Relaxed crystal structures

Zn2(PO4)(OH) (P-1), relaxed in PBE:
{"group": "P-1", "cell": {"a": 5.595, "b": 5.766, "c": 6.636, "alpha": 77.19, "beta": 78.4, "gamma": 87.45}, "sites": [["Zn", "2i", 0.0317, 0.2372, 0.311], ["Zn", "2i", 0.3873, 0.7476, 0.0096], ["H", "2i", 0.4465, 0.3984, 0.3169], ["P", "2i", 0.1588, 0.2511, 0.7769], ["O", "2i", 0.0332, 0.749, 0.0161], ["O", "2i", 0.055, 0.1128, 0.6353], ["O", "2i", 0.2187, 0.5098, 0.6542], ["O", "2i", 0.365, 0.3825, 0.2028], ["O", "2i", 0.3959, 0.1232, 0.8353]]}

Mg2(PO4)(OH) (P-1), relaxed in PBE:
{"group": "P-1", "cell": {"a": 5.728, "b": 5.742, "c": 6.458, "alpha": 76.68, "beta": 78.26, "gamma": 87.3}, "sites": [["Mg", "2i", 0.031, 0.2386, 0.3065], ["Mg", "2i", 0.3866, 0.7477, 0.0061], ["H", "2i", 0.4268, 0.4069, 0.3259], ["P", "2i", 0.1592, 0.2508, 0.7793], ["O", "2i", 0.0323, 0.7483, 0.0104], ["O", "2i", 0.057, 0.1165, 0.6325], ["O", "2i", 0.2199, 0.5107, 0.655], ["O", "2i", 0.3595, 0.3917, 0.202], ["O", "2i", 0.3863, 0.1171, 0.8459]]}

ZnH2P2O5 (I41), relaxed in PBE:
{"group": "I4_1", "cell": {"a": 8.079, "c": 18.573}, "sites": [["Zn", "4a", 0, 0, 0], ["P", "8b", 0.1787, 0.9446, 0.8507], ["O", "8b", 0.1817, 0.9594, 0.9319], ["O", "8b", 0.308, 0.0414, 0.8099], ["O", "4a", 0, 0, 0.8181], ["H", "8b", 0.1845, 0.7765, 0.8306]]}

MgH2P2O5 (Pm), relaxed in PBE:
{"group": "Pm", "cell": {"a": 6.787, "b": 9.674, "c": 6.783, "beta": 90.17}, "sites": [["Mg", "2c", 0, 0.25, 0], ["P", "1a", 0.3301, 0, 0.9208], ["P", "1a", 0.6966, 0, 0.1618], ["P", "1b", 0.0768, 0.5, 0.3318], ["P", "1b", 0.8352, 0.5, 0.6967], ["O", "2c", 0.2165, 0.1336, 0.9133], ["O", "2c", 0.7837, 0.1333, 0.0867], ["O", "2c", 0.0842, 0.3664, 0.2182], ["O", "2c", 0.9099, 0.3666, 0.7845], ["O", "1a", 0.461, 0, 0.1227], ["O", "1b", 0.8746, 0.5, 0.4614], ["H", "1a", 0.4716, 0, 0.7695], ["H", "1a", 0.6939, 0, 0.3693], ["H", "1b", 0.2275, 0.5, 0.4749], ["H", "1b", 0.6278, 0.5, 0.6928]]}

MgHPO3·H2O (Pmn21), relaxed in PBE:
{"group": "Pmn2_1", "cell": {"a": 5.747, "b": 7.766, "c": 4.839}, "sites": [["Mg", "2a", 0, 0.9726, 0], ["P", "2a", 0, 0.2097, 0.4396], ["O", "4b", 0.2158, 0.1285, 0.294], ["O", "2a", 0, 0.1872, 0.7523], ["O", "2a", 0, 0.7658, 0.2914], ["H", "2a", 0, 0.3878, 0.3818], ["H", "4b", 0.1361, 0.7671, 0.4133]]}
